Relaxed structures from a DFT study of these cases:
- a 2-atom W cluster on Ir(111)
- a single W adatom on Ir(111)
- a 3-atom W cluster on Ir(111)
- a 4-atom W cluster on Ir(111)
- a 5-atom W cluster on Ir(111)
- a 6-atom W cluster on Ir(111)

They can include metastable forms and reference structures, such as a clean host or a free molecule. Learned potentials proposed many of the starting structures, and made any amorphous part.

A slab (Ir64W6), relaxed in PBEsol with the first 32 atoms held:
70
Lattice="10.834 0 0 5.417 9.3825 0 0 0 25.0764" pbc="T T F"
Ir 1.355 0.782 1.998
Ir 4.063 0.782 1.998
Ir 6.772 0.782 1.998
Ir 9.48 0.782 1.998
Ir 2.708 3.127 1.998
Ir 5.417 3.127 1.998
Ir 8.125 3.127 1.998
Ir 10.834 3.127 1.998
Ir 4.063 5.473 1.998
Ir 6.772 5.473 1.998
Ir 9.48 5.473 1.998
Ir 12.188 5.473 1.998
Ir 5.417 7.819 1.998
Ir 8.125 7.819 1.998
Ir 10.834 7.819 1.998
Ir 13.542 7.819 1.998
Ir 2.708 1.564 4.21
Ir 5.417 1.564 4.21
Ir 8.125 1.564 4.21
Ir 10.834 1.564 4.21
Ir 4.063 3.909 4.21
Ir 6.772 3.909 4.21
Ir 9.48 3.909 4.21
Ir 12.189 3.909 4.21
Ir 5.417 6.255 4.21
Ir 8.125 6.255 4.21
Ir 10.834 6.255 4.21
Ir 13.542 6.255 4.21
Ir 6.772 8.601 4.21
Ir 9.48 8.601 4.21
Ir 12.188 8.601 4.21
Ir 14.897 8.601 4.21
Ir 2.709 0 6.401
Ir 1.354 2.346 6.401
Ir 4.063 2.346 6.402
Ir 6.762 2.336 6.391
Ir 9.489 2.336 6.391
Ir 5.404 4.688 6.391
Ir 8.126 4.691 6.381
Ir 10.847 4.688 6.391
Ir 13.543 4.694 6.39
Ir 12.194 7.04 6.377
Ir 14.891 7.04 6.377
Ir 6.768 7.05 6.391
Ir 9.483 7.05 6.391
Ir 10.837 9.381 6.39
Ir 13.543 9.376 6.377
Ir 16.248 9.381 6.39
Ir 4.018 0.808 8.65
Ir 5.427 3.133 8.57
Ir 10.825 3.133 8.569
Ir 8.126 3.152 8.555
Ir 6.792 5.461 8.555
Ir 9.46 5.461 8.555
Ir 8.126 7.808 8.57
Ir 13.543 7.819 8.621
Ir 1.4 0.808 8.651
Ir 6.775 0.843 8.656
Ir 9.478 0.842 8.656
Ir 2.708 3.076 8.65
Ir 4.117 5.446 8.656
Ir 12.135 5.446 8.657
Ir 5.468 7.787 8.656
Ir 10.783 7.786 8.657
W 13.545 4.822 10.604
W 10.948 9.319 10.604
W 16.14 9.318 10.604
W 12.207 7.048 10.725
W 14.879 7.048 10.725
W 13.544 9.361 10.725

A slab (Ir64W6), relaxed in RPBE with the first 32 atoms held:
70
Lattice="10.9924 0 0 5.4962 9.5197 0 0 0 25.4431" pbc="T T F"
Ir 1.375 0.794 2.027
Ir 4.122 0.794 2.027
Ir 6.871 0.794 2.027
Ir 9.619 0.794 2.027
Ir 2.748 3.173 2.027
Ir 5.496 3.173 2.027
Ir 8.244 3.173 2.027
Ir 10.992 3.173 2.027
Ir 4.122 5.553 2.027
Ir 6.871 5.553 2.027
Ir 9.619 5.553 2.027
Ir 12.367 5.553 2.027
Ir 5.496 7.933 2.027
Ir 8.244 7.933 2.027
Ir 10.992 7.933 2.027
Ir 13.74 7.933 2.027
Ir 2.748 1.586 4.272
Ir 5.496 1.586 4.272
Ir 8.244 1.586 4.272
Ir 10.992 1.586 4.272
Ir 4.122 3.966 4.272
Ir 6.871 3.966 4.272
Ir 9.619 3.966 4.272
Ir 12.367 3.966 4.272
Ir 5.496 6.347 4.272
Ir 8.244 6.347 4.272
Ir 10.992 6.347 4.272
Ir 13.74 6.347 4.272
Ir 6.871 8.727 4.272
Ir 9.619 8.727 4.272
Ir 12.367 8.727 4.272
Ir 15.115 8.727 4.272
Ir 1.374 2.376 6.48
Ir 4.131 2.381 6.476
Ir 6.87 2.385 6.478
Ir 9.61 2.381 6.476
Ir 5.503 4.765 6.485
Ir 8.236 4.766 6.485
Ir 10.989 4.774 6.48
Ir 13.745 4.774 6.48
Ir 4.12 7.136 6.461
Ir 6.87 7.133 6.487
Ir 9.62 7.137 6.461
Ir 12.367 7.137 6.489
Ir 5.489 9.507 6.484
Ir 8.252 9.507 6.484
Ir 10.992 9.511 6.483
Ir 13.743 9.511 6.484
Ir 1.374 0.807 8.679
Ir 4.133 0.82 8.682
Ir 6.87 0.782 8.689
Ir 9.608 0.82 8.682
Ir 2.737 3.159 8.678
Ir 11.002 3.159 8.678
Ir 4.062 5.517 8.735
Ir 9.678 5.519 8.733
Ir 12.366 5.536 8.686
Ir 5.485 3.109 8.766
Ir 8.255 3.109 8.765
Ir 6.87 5.55 8.795
Ir 5.474 8.013 8.772
Ir 8.267 8.013 8.772
Ir 11.035 7.952 8.825
Ir 13.698 7.952 8.824
W 4.23 7.028 10.749
W 9.509 7.027 10.75
W 5.477 4.772 10.864
W 8.268 4.77 10.862
W 6.869 7.224 10.882
W 6.876 5.661 12.762

A slab (Ir64W6), relaxed in PBEsol with the first 32 atoms held:
70
Lattice="10.834 0 0 5.417 9.3825 0 0 0 25.0764" pbc="T T F"
Ir 1.355 0.782 1.998
Ir 4.063 0.782 1.998
Ir 6.772 0.782 1.998
Ir 9.48 0.782 1.998
Ir 2.708 3.127 1.998
Ir 5.417 3.127 1.998
Ir 8.125 3.127 1.998
Ir 10.834 3.127 1.998
Ir 4.063 5.473 1.998
Ir 6.772 5.473 1.998
Ir 9.48 5.473 1.998
Ir 12.188 5.473 1.998
Ir 5.417 7.819 1.998
Ir 8.125 7.819 1.998
Ir 10.834 7.819 1.998
Ir 13.542 7.819 1.998
Ir 2.708 1.564 4.21
Ir 5.417 1.564 4.21
Ir 8.125 1.564 4.21
Ir 10.834 1.564 4.21
Ir 4.063 3.909 4.21
Ir 6.772 3.909 4.21
Ir 9.48 3.909 4.21
Ir 12.189 3.909 4.21
Ir 5.417 6.255 4.21
Ir 8.125 6.255 4.21
Ir 10.834 6.255 4.21
Ir 13.542 6.255 4.21
Ir 6.772 8.601 4.21
Ir 9.48 8.601 4.21
Ir 12.188 8.601 4.21
Ir 14.897 8.601 4.21
Ir 1.355 2.342 6.392
Ir 4.069 2.346 6.388
Ir 6.771 2.349 6.388
Ir 9.473 2.347 6.388
Ir 5.423 4.695 6.395
Ir 8.12 4.696 6.395
Ir 10.833 4.702 6.392
Ir 13.544 4.702 6.391
Ir 4.06 7.033 6.373
Ir 6.771 7.031 6.395
Ir 9.483 7.034 6.373
Ir 12.188 7.033 6.402
Ir 8.132 9.374 6.394
Ir 10.832 9.375 6.395
Ir 13.546 9.375 6.395
Ir 16.245 9.375 6.394
Ir 1.355 0.793 8.562
Ir 4.072 0.805 8.562
Ir 6.772 0.771 8.567
Ir 9.471 0.805 8.562
Ir 2.7 3.114 8.561
Ir 5.41 3.068 8.63
Ir 8.133 3.067 8.63
Ir 10.842 3.114 8.561
Ir 4.007 5.438 8.605
Ir 9.535 5.44 8.602
Ir 12.188 5.457 8.572
Ir 5.396 7.892 8.632
Ir 8.148 7.891 8.632
Ir 6.771 5.472 8.662
Ir 10.874 7.838 8.683
Ir 13.503 7.838 8.682
W 4.164 6.932 10.6
W 9.378 6.93 10.601
W 5.393 4.698 10.709
W 8.154 4.696 10.708
W 6.771 7.135 10.722
W 6.777 5.589 12.574
